Relaxed structures from a DFT study of interstitial H in amorphous InGaZnO4 (cooled at 270 K/ps)

They can include metastable forms and reference structures, such as a clean host or a free molecule. Learned potentials proposed many of the starting structures, and made any amorphous part.

A periodic cell (Ga24HIn24O96Zn24, charge +1), relaxed in r2SCAN:
169
Lattice="12.8965 0 0 0 12.8965 0 0 0 12.8965" pbc="T T T"
O 12.281 7.089 0.017
In 6.305 8.193 0.036
In 8.689 0.421 0.098
O 0.647 4.678 0.131
O 2.511 9.152 0.06
In 0.038 2.593 0.162
In 0.48 8.82 0.199
O 6.243 2.449 0.34
Zn 5.479 4.415 0.405
Ga 3.133 7.463 0.577
In 3.466 11.065 0.571
O 6.869 5.831 0.668
O 10.568 9.56 0.724
Zn 8.642 9.975 0.836
O 5.271 10.12 0.866
Ga 0.306 12.062 0.992
O 9.911 6.011 1.11
In 11.916 5.383 1.248
O 4.772 7.521 1.312
O 8.955 2.046 1.364
O 4.42 0.035 1.502
Zn 3.416 1.902 1.476
O 11.617 3.353 1.631
In 2.176 4.713 1.65
O 7.501 8.689 1.65
In 6.326 11.759 1.64
O 8.535 11.765 1.643
O 4.124 3.958 1.659
O 1.821 11.414 1.724
O 1.534 2.599 1.76
O 1.805 6.798 1.756
O 11.881 11.74 2.132
In 7.084 2.368 2.204
O 12.869 9.1 2.348
Ga 10.289 2.558 2.518
Zn 6.643 5.924 2.543
Zn 4.9 9.029 2.62
Ga 11.146 9.967 2.551
O 6.851 0.479 3.014
Zn 10.037 6.819 2.963
O 11.922 6.125 3.233
Zn 0.591 7.386 3.208
Zn 1.445 10.213 3.169
O 10.533 0.924 3.405
O 10.017 8.699 3.414
O 3.113 9.238 3.373
O 6.735 3.91 3.465
Zn 7.943 8.487 3.478
O 5.387 11.126 3.545
O 3.555 1.982 3.571
O 8.234 6.466 3.584
O 5.093 5.967 3.656
In 8.754 12.436 3.719
In 4.54 3.945 3.845
O 2.196 4.486 3.781
In 4.758 0.238 3.862
In 1.354 2.328 3.861
O 0.778 0.181 4.01
O 9.732 3.545 3.998
Ga 11.868 12.572 3.957
O 10.635 11.141 4.101
O 6.022 8.573 4.382
O 8.021 10.483 4.352
O 12.377 2.975 4.665
Zn 11.647 4.814 4.684
In 8.242 4.819 4.906
O 1.325 7.688 5.044
Ga 6.287 10.353 4.969
Ga 5.577 6.899 5.141
Ga 3.008 8.706 5.074
O 0.914 10.465 5.121
O 5.564 1.709 5.261
O 8.573 0.878 5.391
In 10.412 1.938 5.398
O 3.406 12.583 5.444
In 9.72 9.8 5.469
Ga 1.585 12.222 5.456
In 2.308 5.549 5.551
O 3.831 7.132 5.736
O 11.616 0.209 5.831
Zn 3.754 2.061 5.946
O 10.198 5.526 5.924
O 1.695 2.249 6.02
O 3.984 4.121 5.956
O 11.495 8.648 5.974
O 6.892 6.083 6.095
Ga 0.398 8.956 6.147
Ga 7.143 1.744 6.192
O 0.216 5.075 6.235
Ga 0.088 3.182 6.535
O 8.915 8.108 6.493
O 7.918 3.454 6.6
O 3.339 9.628 6.614
O 6.077 11.115 6.573
Ga 10.508 7.202 6.657
Zn 4.169 11.397 6.873
O 11.143 2.977 7.022
O 9.296 11.139 7.014
O 1.332 12.5 7.248
In 11.019 12.08 7.492
Ga 7.647 7.394 7.649
Zn 3.914 7.925 7.554
Zn 6.794 4.754 7.65
O 2.448 5.576 7.657
Zn 7.531 11.786 7.67
O 6.773 0.891 7.777
O 5.873 7.989 7.768
Zn 1.941 1.347 7.881
Ga 3.77 4.22 7.911
In 9.869 4.408 7.895
O 0.795 8.312 7.871
O 3.805 2.201 7.994
In 0.458 6.203 8.03
O 8.366 5.766 8.332
O 11.308 6.904 8.299
O 0.62 2.825 8.414
O 12.277 10.699 8.495
O 5.242 5.021 8.614
O 4.173 12.43 8.614
Ga 5.219 1.084 8.717
Ga 0.996 11.547 8.773
O 10.656 0.488 9.061
O 7.781 8.557 9.208
In 12.008 8.713 9.3
O 3.776 7.786 9.448
O 10.563 3.49 9.61
Ga 5.852 8.553 9.562
O 2.257 10.501 9.579
O 7.927 11.879 9.56
O 0.849 0.23 9.755
In 12.078 1.853 9.812
Ga 1.321 3.885 9.846
O 3.108 4.152 9.816
Zn 2.167 8.58 9.949
O 0.411 5.436 9.956
Ga 3.898 11.244 9.993
Ga 9.21 0.101 10.131
O 5.394 10.24 10.203
O 5.513 1.672 10.436
In 4.421 5.977 10.47
O 10.505 9.206 10.65
Ga 8.748 8.589 10.698
O 0.534 8.306 10.839
Zn 4.139 3.014 10.957
Zn 6.923 11.182 11.048
O 8.542 1.609 11.071
O 0.928 2.582 11.059
O 5.873 7.444 11.066
Ga 9.795 3.05 11.207
In 2.037 0.739 11.39
Zn 6.918 2.929 11.359
O 5.436 4.384 11.41
H 0.446 10.978 11.607
O 3.494 12.08 11.605
Zn 0.874 6.244 11.656
O 9.885 12.245 11.717
O 11.251 2.147 11.82
O 8.505 4.133 11.84
O 9.004 7.13 11.778
O 7.803 9.649 11.94
Zn 10.785 10.64 11.925
O 2.871 6.343 12.012
Zn 5.206 0.843 12.41
O 3.469 1.877 12.369
O 12.791 10.794 12.382
O 6.739 12.506 12.525
Ga 8.509 5.671 12.779
O 0.591 0.571 12.86
Zn 10.467 7.73 12.852

A periodic cell (Ga24HIn24O96Zn24, charge +1), relaxed in HSE06:
169
Lattice="12.8965 0 0 0 12.8965 0 0 0 12.8965" pbc="T T T"
O 12.303 7.092 0.015
In 6.294 8.206 0.035
In 8.666 0.415 0.108
O 0.642 4.668 0.149
O 2.498 9.153 0.093
In 0.032 2.598 0.16
In 0.481 8.83 0.167
O 6.242 2.469 0.351
Zn 5.474 4.43 0.409
Ga 3.119 7.455 0.566
In 3.466 11.065 0.571
O 6.887 5.816 0.669
O 10.553 9.562 0.731
Zn 8.624 9.967 0.858
O 5.264 10.137 0.888
Ga 0.315 12.066 1.012
O 9.924 6.021 1.094
In 11.91 5.377 1.238
O 4.763 7.526 1.278
O 8.942 2.023 1.378
O 4.415 0.046 1.507
Zn 3.408 1.904 1.481
O 11.59 3.351 1.603
O 4.104 3.964 1.654
In 2.159 4.7 1.67
O 7.486 8.664 1.651
O 1.835 11.424 1.727
In 6.304 11.781 1.654
O 8.504 11.763 1.653
O 1.524 2.602 1.784
O 1.823 6.77 1.759
In 7.081 2.37 2.209
O 11.901 11.729 2.154
O 12.875 9.096 2.327
Ga 10.285 2.549 2.515
Zn 6.68 5.922 2.543
Zn 4.899 9.005 2.615
Ga 11.155 9.961 2.55
O 6.853 0.492 3.012
Zn 10.049 6.82 2.957
O 11.927 6.109 3.216
Zn 0.596 7.378 3.19
Zn 1.458 10.199 3.157
O 10.536 0.916 3.401
O 10.021 8.7 3.409
O 3.125 9.232 3.383
O 6.725 3.902 3.465
Zn 7.95 8.486 3.479
O 3.573 1.999 3.596
O 5.109 5.981 3.633
O 8.257 6.454 3.591
O 5.402 11.157 3.563
In 8.749 12.431 3.718
In 4.526 3.982 3.822
O 2.207 4.492 3.795
In 4.764 0.248 3.884
In 1.361 2.322 3.876
O 0.771 0.183 4.042
O 9.723 3.529 3.996
Ga 11.865 12.564 3.969
O 10.63 11.136 4.096
O 6.027 8.577 4.38
O 8.031 10.482 4.362
O 12.386 2.977 4.659
Zn 11.646 4.816 4.692
In 8.241 4.811 4.902
O 1.329 7.682 5.036
Ga 6.296 10.355 4.966
Ga 5.578 6.898 5.127
Ga 3.005 8.696 5.077
O 0.931 10.45 5.128
O 5.586 1.669 5.287
O 8.585 0.875 5.383
In 10.421 1.925 5.379
O 3.403 12.571 5.44
In 9.731 9.8 5.47
Ga 1.59 12.204 5.468
In 2.31 5.542 5.563
O 3.836 7.124 5.734
O 11.595 0.194 5.838
Zn 3.787 2.105 5.929
O 4.012 4.141 5.947
O 10.194 5.524 5.933
O 1.703 2.295 6.017
O 11.494 8.634 5.961
O 6.891 6.078 6.069
Ga 0.393 8.939 6.14
Ga 7.163 1.731 6.203
O 0.205 5.081 6.243
Ga 0.077 3.193 6.531
O 8.926 8.115 6.504
O 7.925 3.456 6.603
O 3.365 9.627 6.598
O 6.093 11.097 6.577
Ga 10.508 7.196 6.668
Zn 4.189 11.405 6.871
O 11.131 2.976 6.989
O 9.311 11.127 7.015
O 1.333 12.52 7.257
Zn 3.957 7.956 7.541
In 11.01 12.08 7.502
Zn 6.776 4.794 7.632
O 2.418 5.529 7.649
Ga 7.673 7.411 7.671
Zn 7.54 11.771 7.683
O 6.79 0.896 7.793
Zn 1.956 1.373 7.831
O 5.901 7.98 7.79
Ga 3.767 4.218 7.915
In 9.812 4.35 7.859
O 0.802 8.3 7.861
O 3.82 2.205 7.98
In 0.447 6.203 8.033
O 8.373 5.766 8.31
O 11.324 6.95 8.303
O 0.601 2.796 8.415
O 12.284 10.697 8.468
O 5.231 5.016 8.623
O 4.198 12.434 8.625
Ga 5.231 1.091 8.721
Ga 0.989 11.56 8.774
O 10.658 0.468 9.078
O 7.786 8.556 9.232
In 12.007 8.732 9.296
O 3.773 7.774 9.431
O 2.271 10.506 9.527
O 10.525 3.452 9.566
Ga 5.858 8.552 9.577
O 7.937 11.877 9.576
O 0.801 0.187 9.815
In 12.076 1.834 9.818
Ga 1.314 3.866 9.833
O 3.095 4.137 9.809
O 0.411 5.419 9.944
Zn 2.152 8.588 9.88
Ga 3.893 11.246 9.991
Ga 9.21 0.102 10.15
O 5.386 10.238 10.208
O 5.516 1.69 10.435
In 4.41 5.984 10.464
O 10.508 9.23 10.646
Ga 8.76 8.602 10.713
O 0.532 8.328 10.818
Zn 4.132 3.018 10.965
O 8.542 1.606 11.087
O 0.929 2.572 11.057
O 5.855 7.451 11.077
Zn 6.92 11.18 11.055
Ga 9.789 3.047 11.182
In 2.014 0.727 11.41
Zn 6.914 2.952 11.366
O 5.412 4.401 11.416
Zn 0.871 6.232 11.646
H 0.42 11.024 11.62
O 3.443 12.051 11.604
O 9.874 12.255 11.742
O 11.263 2.18 11.794
O 8.517 4.142 11.825
O 9.024 7.132 11.768
Zn 10.781 10.65 11.94
O 2.858 6.362 11.987
O 7.797 9.644 11.951
Zn 5.212 0.869 12.42
O 3.458 1.858 12.361
O 12.788 10.809 12.397
O 6.727 12.51 12.537
Ga 8.517 5.679 12.764
Zn 10.485 7.729 12.85
O 0.587 0.584 12.893

A periodic cell (Ga24HIn24O96Zn24, charge +1), relaxed in r2SCAN:
169
Lattice="12.8965 0 0 0 12.8965 0 0 0 12.8965" pbc="T T T"
O 12.273 7.055 0.037
In 8.654 0.371 0.132
O 0.632 4.613 0.114
In 6.288 8.172 0.052
In 0.414 8.864 0.095
In 0.003 2.54 0.151
O 6.161 2.413 0.391
Zn 5.444 4.411 0.465
Ga 3.091 7.399 0.539
In 3.425 10.994 0.605
O 6.814 5.849 0.713
O 10.512 9.52 0.737
Ga 0.212 11.898 0.836
Zn 8.625 9.937 0.85
O 5.228 10.089 0.911
O 9.879 5.972 1.116
In 11.879 5.339 1.221
O 4.721 7.486 1.285
O 8.914 2.034 1.36
Zn 3.372 1.86 1.53
O 4.384 0.006 1.566
O 11.602 3.314 1.64
O 4.075 3.932 1.7
In 2.114 4.655 1.691
O 1.809 6.738 1.739
O 7.4 8.735 1.715
O 1.757 11.352 1.668
In 6.296 11.715 1.689
O 8.496 11.73 1.675
O 1.49 2.555 1.791
O 11.882 11.701 2.138
In 7.052 2.35 2.232
O 12.846 9.047 2.313
Ga 10.252 2.543 2.514
Ga 11.128 9.938 2.53
Zn 6.573 5.953 2.584
Zn 4.907 8.952 2.633
Zn 10.019 6.82 2.937
O 6.832 0.461 3.037
Zn 0.56 7.35 3.145
Zn 1.405 10.165 3.117
O 11.897 6.09 3.208
O 3.107 9.215 3.345
O 10.508 0.912 3.392
O 9.998 8.684 3.421
O 6.675 3.905 3.476
Zn 7.951 8.484 3.515
O 3.509 1.96 3.638
O 8.208 6.462 3.569
O 5.366 11.129 3.624
O 5.025 5.984 3.698
In 8.744 12.416 3.729
O 2.143 4.452 3.825
In 4.734 0.228 3.893
In 1.304 2.288 3.894
In 4.484 3.95 3.869
Ga 11.851 12.553 3.914
O 0.767 0.152 4.024
O 9.685 3.519 4.002
O 10.609 11.133 4.093
O 5.989 8.561 4.422
O 8.018 10.472 4.411
O 12.331 2.98 4.693
Zn 11.614 4.833 4.683
In 8.199 4.816 4.876
O 1.319 7.624 4.982
Ga 2.981 8.676 5.045
Ga 6.29 10.33 5.011
O 0.917 10.379 5.064
Ga 5.516 6.902 5.199
O 5.541 1.672 5.299
O 8.551 0.859 5.402
In 10.388 1.918 5.399
Ga 1.537 12.135 5.447
In 9.739 9.828 5.507
O 3.349 12.581 5.527
In 2.26 5.545 5.589
O 11.575 0.208 5.798
O 3.779 7.134 5.815
O 10.153 5.53 5.922
O 11.464 8.611 5.928
Zn 3.712 2.034 5.96
O 3.943 4.102 5.976
O 1.635 2.234 6.074
O 6.861 6.066 6.077
Ga 0.366 8.868 6.074
Ga 7.134 1.734 6.192
O 0.157 5.092 6.259
Ga 0.021 3.212 6.541
O 8.896 8.124 6.495
O 7.89 3.461 6.598
O 3.324 9.639 6.571
O 6.126 11.101 6.633
Ga 10.483 7.202 6.682
Zn 4.222 11.34 6.788
O 11.08 2.952 7.074
O 9.442 11.159 7.092
O 1.037 12.354 7.196
In 11.214 12.091 7.533
Zn 6.733 4.79 7.629
Zn 3.833 8.023 7.623
O 2.386 5.493 7.7
Ga 7.63 7.425 7.651
Zn 7.641 11.764 7.687
O 6.804 0.891 7.799
Zn 1.748 1.288 7.833
In 9.728 4.398 7.819
O 5.843 7.975 7.765
O 0.752 8.296 7.793
Ga 3.729 4.162 7.927
O 3.821 2.147 7.984
In 0.425 6.2 8.089
O 8.295 5.795 8.33
O 11.285 6.93 8.323
O 0.515 2.813 8.407
O 5.206 4.944 8.645
Ga 5.293 1.201 8.732
O 4.221 12.404 8.686
O 12.335 10.752 8.756
Ga 1.161 11.382 8.783
H 3.307 12.793 8.838
O 10.747 0.494 9.122
O 7.773 8.559 9.221
In 12.064 8.716 9.34
O 1.795 0.135 9.479
O 3.823 7.778 9.508
O 2.432 10.298 9.526
O 10.278 3.579 9.62
Ga 5.854 8.492 9.582
O 7.976 11.891 9.579
In 11.838 2.163 9.729
O 3.082 4.062 9.835
Ga 1.311 3.798 9.861
O 0.317 5.297 9.965
Ga 3.948 11.115 10.128
Ga 9.274 0.088 10.174
O 5.485 10.214 10.204
O 5.477 1.655 10.482
In 4.433 5.93 10.464
Zn 2.379 8.53 10.499
Ga 8.753 8.572 10.709
O 10.521 9.142 10.697
O 0.552 8.139 10.82
O 0.823 2.427 10.978
Zn 4.077 2.974 11.046
O 8.509 1.569 11.114
O 5.896 7.388 11.089
Zn 6.993 11.175 11.071
Ga 9.641 3.086 11.275
Zn 6.833 2.881 11.425
In 2.008 0.651 11.451
O 5.363 4.351 11.473
Zn 0.797 6.182 11.637
O 3.569 12.035 11.671
O 11.185 2.307 11.795
O 8.974 7.101 11.789
O 9.869 12.201 11.762
O 8.348 4.124 11.926
O 2.828 6.353 11.919
Zn 10.913 10.648 11.908
O 7.785 9.607 11.962
O 12.796 10.735 12.324
O 3.407 1.826 12.426
Zn 5.146 0.774 12.486
O 6.705 12.466 12.562
O 2.521 9.068 12.731
Ga 8.451 5.684 12.822
Zn 10.475 7.721 12.805
O 0.52 0.53 12.852

A periodic cell (Ga24HIn24O96Zn24, charge +1), relaxed in HSE06:
169
Lattice="12.8965 0 0 0 12.8965 0 0 0 12.8965" pbc="T T T"
O 12.287 7.058 0.042
In 8.637 0.365 0.143
O 0.624 4.605 0.133
In 6.28 8.177 0.051
In 0.411 8.871 0.077
In 12.891 2.542 0.151
O 6.162 2.435 0.398
Zn 5.435 4.424 0.468
Ga 3.074 7.398 0.523
In 3.425 10.989 0.607
O 6.828 5.84 0.709
O 10.499 9.521 0.744
Zn 8.608 9.933 0.868
O 5.226 10.105 0.932
Ga 0.225 11.905 0.856
O 9.887 5.983 1.1
In 11.87 5.33 1.213
O 4.709 7.493 1.248
O 8.907 2.009 1.377
Zn 3.362 1.867 1.532
O 4.388 0.025 1.576
O 11.574 3.31 1.616
O 4.054 3.937 1.697
In 2.097 4.642 1.711
O 1.823 6.714 1.736
O 7.4 8.697 1.707
O 1.776 11.369 1.675
In 6.277 11.739 1.7
O 8.468 11.729 1.684
O 1.477 2.556 1.814
In 7.051 2.349 2.231
O 11.905 11.69 2.163
O 12.852 9.043 2.303
Ga 10.251 2.53 2.519
Ga 11.138 9.934 2.529
Zn 6.616 5.94 2.583
Zn 4.902 8.93 2.624
Zn 10.033 6.817 2.939
O 6.839 0.475 3.037
Zn 0.566 7.339 3.13
Zn 1.416 10.154 3.106
O 11.902 6.069 3.195
O 10.513 0.903 3.4
O 10.002 8.685 3.414
O 3.116 9.21 3.354
O 6.67 3.895 3.47
Zn 7.957 8.478 3.511
O 8.233 6.445 3.578
O 5.385 11.158 3.634
O 3.521 1.979 3.659
O 5.043 5.989 3.667
In 8.74 12.411 3.731
O 2.148 4.459 3.836
In 4.742 0.243 3.902
In 1.313 2.283 3.911
In 4.474 3.977 3.853
Ga 11.85 12.543 3.932
O 9.68 3.5 4.006
O 0.758 0.157 4.052
O 10.602 11.13 4.093
O 5.997 8.563 4.412
O 8.028 10.47 4.417
O 12.339 2.974 4.691
Zn 11.618 4.827 4.693
In 8.198 4.8 4.875
O 1.32 7.618 4.979
Ga 2.976 8.669 5.048
Ga 6.298 10.331 5.002
O 0.931 10.367 5.065
Ga 5.521 6.898 5.172
O 5.556 1.647 5.315
O 8.561 0.854 5.4
In 10.398 1.902 5.393
Ga 1.554 12.121 5.443
In 9.745 9.824 5.504
O 3.361 12.562 5.499
In 2.262 5.541 5.594
O 11.565 0.187 5.822
O 3.788 7.125 5.796
Zn 3.732 2.064 5.949
O 10.154 5.526 5.931
O 11.46 8.603 5.919
O 3.958 4.117 5.969
O 6.855 6.051 6.045
O 1.64 2.259 6.077
Ga 0.36 8.858 6.066
Ga 7.146 1.72 6.201
O 0.157 5.089 6.268
Ga 0.018 3.212 6.541
O 8.905 8.128 6.505
O 7.888 3.457 6.598
O 3.341 9.627 6.564
O 6.129 11.077 6.633
Ga 10.484 7.197 6.687
Zn 4.226 11.338 6.776
O 11.07 2.952 7.048
O 9.438 11.139 7.091
O 1.111 12.36 7.195
Zn 6.715 4.829 7.612
Zn 3.873 8.02 7.605
In 11.176 12.088 7.552
O 2.374 5.483 7.688
Ga 7.656 7.444 7.678
Zn 7.635 11.743 7.703
O 6.801 0.888 7.807
Zn 1.764 1.292 7.83
In 9.694 4.363 7.792
O 5.869 7.958 7.787
O 0.744 8.288 7.782
Ga 3.723 4.166 7.927
O 3.828 2.15 7.974
In 0.421 6.204 8.085
O 8.303 5.795 8.306
O 11.297 6.961 8.322
O 0.494 2.796 8.41
Ga 5.29 1.203 8.733
O 5.196 4.94 8.652
O 12.345 10.758 8.717
O 4.214 12.411 8.703
Ga 1.167 11.395 8.777
H 3.304 12.794 8.854
O 10.747 0.485 9.143
O 7.778 8.564 9.242
In 12.061 8.732 9.329
O 1.792 0.136 9.498
O 3.831 7.774 9.495
O 2.426 10.305 9.526
O 10.252 3.547 9.585
Ga 5.857 8.496 9.595
O 7.984 11.893 9.594
In 11.83 2.161 9.731
O 3.065 4.05 9.821
Ga 1.299 3.787 9.853
O 0.323 5.296 9.95
Ga 3.935 11.118 10.136
Ga 9.272 0.092 10.196
O 5.472 10.217 10.208
O 5.478 1.674 10.476
In 4.43 5.939 10.458
Zn 2.363 8.514 10.456
Ga 8.767 8.589 10.722
O 10.522 9.176 10.678
O 0.537 8.159 10.809
O 0.816 2.426 10.98
Zn 4.07 2.98 11.041
O 8.51 1.569 11.129
O 5.885 7.396 11.097
Zn 6.986 11.174 11.078
Ga 9.633 3.086 11.253
Zn 6.825 2.904 11.43
In 1.995 0.651 11.46
O 5.335 4.368 11.478
Zn 0.784 6.181 11.63
O 3.541 12.021 11.681
O 11.191 2.346 11.774
O 8.995 7.107 11.778
O 9.864 12.216 11.786
O 8.357 4.138 11.906
O 2.81 6.389 11.882
Zn 10.908 10.656 11.923
O 7.78 9.606 11.97
O 3.399 1.82 12.417
O 12.787 10.744 12.354
Zn 5.146 0.795 12.496
O 6.698 12.475 12.573
Ga 8.456 5.695 12.805
Zn 10.482 7.718 12.823
O 2.502 9.075 12.762
O 0.519 0.539 12.867

A periodic cell (Ga24HIn24O96Zn24, charge +1), relaxed in r2SCAN:
169
Lattice="12.8965 0 0 0 12.8965 0 0 0 12.8965" pbc="T T T"
In 8.665 0.415 0.106
O 12.289 7.091 0.063
In 6.279 8.255 0.085
In 0.444 8.89 0.089
In 0.059 2.567 0.196
O 0.645 4.682 0.196
O 6.259 2.405 0.348
Zn 5.488 4.343 0.43
In 3.431 11.083 0.466
Ga 3.151 7.429 0.619
O 6.836 5.798 0.713
O 10.518 9.532 0.737
Zn 8.648 10.008 0.824
Ga 0.264 11.913 0.765
O 5.196 10.143 0.868
O 9.891 5.997 1.132
In 11.889 5.368 1.264
O 8.963 2.007 1.411
O 4.77 7.558 1.393
O 4.383 0.034 1.529
Zn 3.357 1.853 1.459
O 1.774 11.273 1.608
In 6.314 11.743 1.636
O 11.632 3.337 1.664
O 4.141 3.898 1.707
In 2.197 4.685 1.678
O 7.408 8.847 1.709
O 8.523 11.791 1.666
O 1.526 2.581 1.805
O 1.874 6.779 1.811
O 11.878 11.71 2.03
In 7.09 2.379 2.218
O 12.856 9.044 2.303
Ga 10.297 2.558 2.535
Ga 11.147 9.932 2.513
Zn 6.551 5.922 2.579
Zn 4.875 9.093 2.674
O 6.837 0.489 3.018
Zn 10.021 6.834 2.964
Zn 0.57 7.343 3.138
Zn 1.481 10.095 3.075
O 11.893 6.115 3.255
O 9.984 8.719 3.404
O 10.598 0.935 3.465
O 6.729 3.917 3.483
Zn 7.954 8.495 3.478
O 3.488 1.964 3.634
O 8.201 6.476 3.568
O 3.178 9.326 3.583
O 5.424 11.139 3.559
O 5.023 5.929 3.743
In 8.767 12.453 3.713
Ga 11.925 12.511 3.74
In 4.763 0.262 3.82
O 2.142 4.458 3.805
In 1.333 2.324 3.913
In 4.547 3.867 3.918
O 9.71 3.54 4.004
O 0.756 0.161 4.076
O 10.685 11.166 4.102
O 6.064 8.592 4.404
O 8.071 10.532 4.408
O 12.382 3.003 4.738
Zn 11.676 4.855 4.742
In 8.232 4.842 4.903
O 0.761 10.394 4.936
O 1.363 7.623 4.961
Ga 6.335 10.371 4.969
O 5.54 1.782 5.239
Ga 5.571 6.95 5.152
Ga 2.968 8.768 5.284
O 8.577 0.905 5.374
In 10.392 1.98 5.404
Ga 1.662 12.033 5.38
O 3.432 12.625 5.425
In 2.309 5.596 5.515
In 9.753 9.832 5.5
O 3.857 7.237 5.849
O 11.408 8.495 5.793
Ga 0.261 8.84 5.897
O 11.671 0.23 5.992
Zn 3.652 1.927 5.98
O 3.842 4.057 5.979
O 10.177 5.5 5.977
H 12.568 0.587 6.098
O 6.879 6.091 6.084
Ga 7.125 1.765 6.167
O 1.557 2.046 6.154
O 0.257 5.123 6.283
Ga 0.093 3.24 6.627
O 7.904 3.469 6.62
O 8.911 8.15 6.581
O 6.133 11.073 6.603
Ga 10.465 7.175 6.716
O 2.936 10.014 6.651
Zn 4.268 11.48 6.857
O 11.122 2.955 7.045
O 9.47 11.222 7.036
O 1.24 12.146 7.161
Zn 6.765 4.802 7.635
O 0.899 8.435 7.618
Zn 7.64 11.807 7.644
O 6.78 0.87 7.73
O 2.527 5.658 7.657
Ga 7.641 7.432 7.726
In 11.253 11.961 7.734
Zn 4.099 6.985 7.813
O 5.84 7.925 7.822
Ga 3.731 4.096 7.926
In 9.795 4.334 7.91
Zn 1.775 1.06 7.958
O 3.828 2.155 7.986
Ga 1.466 10.426 7.971
In 0.547 6.311 8.065
O 11.41 6.995 8.298
O 0.574 2.992 8.447
O 8.349 5.771 8.351
O 12.454 10.458 8.403
O 5.14 5.158 8.494
O 4.197 12.433 8.587
Ga 5.247 1.078 8.709
O 10.692 0.468 9.126
O 7.735 8.579 9.264
In 12.04 8.704 9.436
O 2.384 10.312 9.541
O 7.926 11.895 9.548
O 0.875 0.466 9.567
O 10.531 3.482 9.632
O 3.826 7.702 9.602
Ga 5.777 8.522 9.617
In 12.118 1.886 9.835
O 3.135 4.13 9.806
Ga 1.328 3.917 9.885
Ga 3.899 11.236 9.941
O 0.482 5.502 9.965
Ga 9.225 0.082 10.156
O 5.382 10.225 10.246
O 5.539 1.662 10.424
In 4.446 5.93 10.625
Zn 2.444 8.629 10.551
Ga 8.72 8.6 10.746
O 10.483 9.195 10.705
O 0.6 8.17 10.833
Zn 4.114 2.952 10.964
Zn 6.923 11.182 11.029
O 8.553 1.596 11.093
O 0.943 2.666 11.136
O 5.915 7.418 11.148
Ga 9.802 3.044 11.246
In 1.962 0.7 11.287
Zn 6.938 2.878 11.371
O 5.45 4.307 11.419
O 3.487 12.094 11.534
Zn 0.861 6.213 11.719
O 9.812 12.178 11.743
O 11.259 2.145 11.849
O 8.977 7.127 11.814
O 8.501 4.115 11.887
Zn 10.91 10.679 11.937
O 7.767 9.661 11.97
O 2.903 6.229 12.121
O 3.438 1.811 12.345
O 12.793 10.737 12.292
Zn 5.176 0.817 12.396
O 6.712 12.493 12.53
O 2.563 9.046 12.706
Ga 8.476 5.669 12.811
Zn 10.476 7.724 12.844
O 0.65 0.567 12.881
